Relaxed point defects in La2Ni4CuGe3 (P-4m2)

Each is one defect in a periodic cell, named by the atoms that it adds and removes. Nearby atoms may have rearranged, and its site needn't be the most stable one. Unless it was free, the lattice is the bulk crystal's, which may come from another functional.

One interstitial He atom (Cu2Ge6HeLa4Ni8), relaxed in r2SCAN with the lattice free:
21
Lattice="-4.2268 -4.2147 0 -8.4535 0 0 21.1338 0 -9.6027" pbc="T T T"
Ge 6.34 -4.194 -8.484
Ge 14.794 -0.021 -8.484
La 8.333 -2.107 -7.215
La 12.801 -2.107 -7.215
He 10.567 -2.107 -6.992
Ni 6.34 -4.137 -5.987
Ni 6.34 -0.078 -5.987
Cu 6.34 -2.107 -4.764
Ge 4.227 0 -4.83
Ge 8.454 0 -4.83
Cu 2.113 -2.107 -4.721
Ni 0 -2.107 -3.628
Ni 4.226 -2.107 -3.628
La -2.113 0 -2.449
La 2.113 0 -2.449
Ge -4.225 -2.107 -1.224
Ge -0.001 -2.107 -1.224
Ni -6.34 -2.107 -0.063
Ni -2.113 -2.107 -0.067
Ni -4.227 0 -0.032
Ni 0 0 -0.032
